Relaxed crystal structures

YGe64 (P-43m), relaxed in revTPSS:
{"group": "P-43m", "cell": {"a": 11.634}, "sites": [["Y", "1a", 0, 0, 0], ["Ge", "4e", 0.136, 0.136, 0.136], ["Ge", "4e", 0.2586, 0.2586, 0.2586], ["Ge", "4e", 0.6251, 0.6251, 0.6251], ["Ge", "4e", 0.75, 0.75, 0.75], ["Ge", "6f", 0.2593, 0, 0], ["Ge", "6g", 0.2506, 0.5, 0.5], ["Ge", "12h", 0.2504, 0.5, 0], ["Ge", "12i", 0.1265, 0.1265, 0.6228], ["Ge", "12i", 0.3771, 0.3771, 0.1236]]}
